Relaxed surfaces of BMn2Pt10Co8 (R-3m)

Miller indices refer to the conventional cell with roughly a = 5.5 Å, c = 33.4 Å. A slab's termination, or an adsorbate's site, needn't be the most stable one. Unless it was free, the lattice is the bulk crystal's, which may come from another functional.

A (0001) slab (2 B, 16 Co, 4 Mn and 20 Pt atoms, net moment 53.7 μB), relaxed in r2SCAN:
42
Lattice="5.4438 0 0 0 9.4289 0 0 0 25.4197" pbc="T T F"
B 0 0.02 7.305
Mn 2.722 1.595 8.439
Pt 0 1.664 8.417
Mn 0 6.254 8.392
Pt 1.401 8.597 8.442
Pt 4.043 8.597 8.442
Pt 1.372 3.951 8.52
Pt 4.072 3.951 8.52
Pt 2.722 6.267 8.518
Co 2.722 0.005 10.563
Co 0 0.057 10.551
Co 1.331 2.365 10.573
Co 4.113 2.365 10.573
Co 0 4.718 10.584
Co 2.722 4.729 10.568
Co 1.303 7.065 10.566
Co 4.141 7.065 10.566
Pt 0 1.571 12.71
Pt 2.722 1.571 12.71
Pt 1.365 3.932 12.73
Pt 4.078 3.932 12.73
Pt 0 6.286 12.71
Pt 2.722 6.286 12.71
Pt 1.365 8.64 12.69
Pt 4.078 8.64 12.69
Co 1.331 0.778 14.846
Co 4.113 0.778 14.846
Co 0 7.854 14.836
Co 0 3.086 14.869
Co 2.722 3.138 14.857
Co 1.303 5.507 14.853
Co 4.141 5.507 14.853
Co 2.722 7.843 14.852
Pt 2.722 6.305 16.901
Pt 1.372 8.621 16.9
Pt 4.072 8.621 16.9
Pt 0 1.479 17.003
Mn 2.722 1.548 16.981
Pt 1.401 3.975 16.977
Pt 4.043 3.975 16.977
Mn 0 6.317 17.027
B 0 3.123 18.115

A (0001) slab (1 B, 8 Co, 2 Mn and 10 Pt atoms, net moment 27.1 μB), relaxed in r2SCAN with the first 8 atoms held:
21
Lattice="5.4438 0 0 -2.7219 4.7145 0 0 0 24.2474" pbc="T T F"
Co 0 0 10.588
Co 2.722 0.047 10.566
Co 1.402 2.334 10.566
Co 4.042 2.334 10.566
Pt 0 1.571 12.71
Pt 2.722 1.571 12.71
Pt -1.361 3.929 12.71
Pt 1.361 3.929 12.71
B 0 0 7.287
Mn 2.722 1.571 8.38
Pt 0 1.616 8.452
Pt -1.322 3.906 8.452
Pt 1.322 3.906 8.452
Co 1.438 0.83 14.863
Co 4.005 0.83 14.863
Co 0 3.143 14.859
Co 2.722 3.053 14.863
Pt 0 1.571 16.902
Pt -1.362 3.929 16.902
Pt 1.362 3.929 16.902
Mn 2.722 1.571 17.058

A (10-11) slab (3 B, 24 Co, 6 Mn and 30 Pt atoms, net moment 81.6 μB), relaxed in r2SCAN with the first 21 atoms held:
63
Lattice="5.4438 0 0 -2.7219 11.25 0 0 0 27.1762" pbc="T T F"
Pt -1.326 9.815 11.808
Pt 1.326 9.815 11.808
Co 0 3.414 11.938
Co 2.722 3.386 11.895
B 0 0 12.42
Pt -1.361 5.625 12.42
Pt 1.361 5.625 12.42
Co 2.722 7.836 12.901
Co 0 7.864 12.945
Pt 1.396 1.436 13.031
Pt 4.048 1.436 13.031
Mn 0 10.309 14.139
Pt 2.722 10.152 14.202
Co 1.32 3.725 14.298
Co 4.123 3.725 14.298
Pt 0 5.954 14.754
Pt 2.722 5.954 14.754
Co -1.32 8.184 15.209
Co 1.32 8.184 15.209
Pt 2.722 1.756 15.305
Mn 0 1.6 15.368
Pt -1.389 9.035 7.17
Pt 1.436 9.057 7.176
B 0.013 10.528 7.462
Co -0.006 2.741 7.774
Co 2.716 2.726 7.762
Pt 1.366 4.881 7.809
Pt 4.078 4.88 7.801
Pt 1.352 0.616 8.24
Pt 4.104 0.62 8.24
Co 0.068 7.137 8.239
Co 2.797 7.129 8.335
Mn 2.722 9.615 9.423
Pt -0.006 9.512 9.504
Co 1.363 3.059 9.798
Co 4.067 3.064 9.786
Pt -0.015 5.346 10.114
Pt 2.712 5.302 10.137
Co 1.375 7.529 10.504
Mn 2.721 0.927 10.604
Pt -0.003 1.021 10.598
Co -1.455 7.535 10.605
Co -0.034 3.987 16.471
Pt -1.403 10.523 16.538
Pt 1.398 10.526 16.534
Co 2.73 4.052 16.597
Pt 1.356 6.219 17.049
Pt -1.36 6.233 17.051
B 2.717 0.682 17.175
Co 0.003 8.444 17.333
Co 2.717 8.448 17.327
Pt 1.332 2.125 17.768
Pt 4.112 2.115 17.774
Co 1.401 4.483 18.912
Co 4.012 4.486 18.913
Mn 0.001 0.014 19.034
Pt -0.002 11.056 19.065
Pt -0.002 6.737 19.349
Co -1.379 8.945 19.323
Co 1.374 8.949 19.326
Pt 2.719 6.769 19.351
Pt -0.007 2.664 20.033
Mn 2.716 2.29 20.109

A (10-14) slab (3 B, 24 Co, 6 Mn and 30 Pt atoms, net moment 82.1 μB), relaxed in r2SCAN with the first 21 atoms held:
63
Lattice="5.4438 0 0 0 12.7909 0 0 0 25.293" pbc="T T F"
Co 1.402 1.687 11.246
Co 4.042 1.687 11.246
Pt 1.326 4.281 11.59
Pt 4.118 4.281 11.59
B 2.722 5.84 11.636
Pt 0 12.236 11.636
Pt 2.722 12.236 11.636
Pt 1.326 7.4 11.681
Pt 4.118 7.4 11.681
Co 1.402 9.994 12.025
Co 4.042 9.994 12.025
Co 2.722 2.838 13.33
Co 0 2.88 13.36
Mn 0 5.592 13.58
Pt 1.361 0.603 13.689
Pt 4.083 0.603 13.689
Pt 2.722 5.469 13.696
Pt 0 8.529 13.681
Mn 2.722 8.406 13.797
Co 2.722 11.118 14.017
Co 0 11.16 14.047
B 0 3.491 7.271
Pt 1.413 1.955 7.438
Pt 4.031 1.955 7.438
Co 1.379 12.238 7.419
Co 4.064 12.238 7.419
Pt 1.393 4.961 7.633
Pt 4.051 4.961 7.633
Pt 2.722 9.833 7.586
Pt 0 9.887 7.565
Co 1.252 7.672 7.992
Co 4.192 7.672 7.992
Co 0 0.548 9.199
Co 2.722 0.605 9.296
Mn 2.722 3.272 9.421
Pt 2.722 6.283 9.55
Pt 0 3.15 9.552
Pt 1.356 11.05 9.63
Pt 4.088 11.05 9.63
Mn 0 6.029 9.66
Co 0 8.799 9.878
Co 2.722 8.892 10.023
Co 1.299 3.977 15.286
Co 4.145 3.977 15.286
Pt 0 1.775 15.684
Pt 2.722 1.78 15.691
Pt 1.402 6.608 15.771
Pt 4.042 6.608 15.771
B 0 8.165 15.837
Pt 1.395 9.722 15.813
Pt 4.049 9.722 15.813
Co 1.332 12.299 16.104
Co 4.112 12.299 16.104
Co 2.722 4.84 17.088
Co 0 4.998 17.263
Mn 2.722 8.19 17.725
Pt 1.345 2.852 17.796
Pt 4.099 2.852 17.796
Pt 2.722 10.951 17.816
Co 0 0.502 17.893
Co 2.722 0.604 17.935
Pt 0 7.96 17.855
Mn 0 10.66 18.012

A (0 1 -1 11) slab (4 B, 32 Co, 8 Mn and 40 Pt atoms, net moment 110.6 μB), relaxed in r2SCAN with the first 33 atoms held:
84
Lattice="5.4438 0 0 2.7219 20.5648 0 0 0 26.4835" pbc="T T F"
Co 5.444 1.868 11.032
Co 1.32 8.822 11.626
Co 4.123 8.822 11.626
Pt 4.118 12.593 11.682
Pt 6.77 12.593 11.682
Pt 2.722 4.338 11.965
Pt 5.444 4.338 11.965
Pt 4.048 16.648 12.248
Pt 6.84 16.648 12.248
Co 4.042 20.419 12.304
Co 6.845 20.419 12.304
Co 2.722 6.781 12.941
Co 5.444 6.809 12.897
Pt 2.722 10.561 12.992
Mn 5.444 10.683 13.108
Pt 1.361 2.357 13.242
Pt 4.083 2.357 13.242
B 2.722 12.639 13.242
Mn 5.444 14.595 13.376
Pt 2.722 14.718 13.492
Co 2.722 18.497 13.542
Co 5.444 18.47 13.586
Co 1.402 4.859 14.18
Co 4.042 4.859 14.18
Pt 1.396 8.63 14.236
Pt 4.048 8.63 14.236
Pt 2.722 0.375 14.519
Pt 5.444 0.375 14.519
Pt 4.118 12.685 14.801
Pt 6.77 12.685 14.801
Co 4.123 16.457 14.857
Co 6.764 16.457 14.857
Co 2.722 2.846 15.451
Pt 1.151 2.16 7.813
Pt 2.645 4.456 7.82
Pt 5.363 4.479 7.801
Mn 3.778 2.068 8.009
Co 1.303 6.588 8.168
Co 4.025 6.57 8.174
B 5.509 0.649 8.415
Pt 2.684 8.346 9.469
Pt 5.41 8.357 9.455
Pt 4.136 0.022 9.702
Pt 1.516 0.066 9.699
Co 4.072 3.813 9.828
Co 1.36 3.644 9.874
Co 2.683 10.621 10.454
Co 5.386 10.618 10.578
B 5.454 16.672 10.593
Pt 1.344 6.304 10.72
Pt 4.064 6.335 10.733
Mn 2.72 14.703 10.678
Pt 5.441 14.7 10.692
Mn 2.774 18.619 10.897
Pt 5.482 18.642 10.934
Co 2.81 1.885 10.962
Co 5.442 2.924 15.421
Mn 2.717 6.635 15.586
Pt 5.439 6.598 15.599
Pt 4.077 18.891 15.75
Mn 2.775 10.452 15.826
Pt 6.799 18.898 15.756
B 5.439 8.564 15.901
Pt 5.494 10.546 15.9
Co 5.415 14.692 15.922
Co 2.687 14.757 15.973
Co 1.294 1.135 16.627
Co 4.139 1.14 16.618
Pt 1.358 4.63 16.771
Pt 4.076 4.634 16.773
Co 2.582 12.744 17.157
Pt 5.41 16.938 17.209
Pt 2.688 16.978 17.231
Co 5.238 12.675 17.251
Co 2.716 19.845 17.73
Co 5.425 19.873 17.713
Pt 2.717 2.753 18.086
Pt 4.022 14.708 18.11
Pt 6.74 14.705 18.11
Mn 5.435 2.812 18.219
Co 4.085 18.366 18.859
Co 6.76 18.364 18.858
Pt 4.081 0.749 19.218
Pt 1.336 0.761 19.223
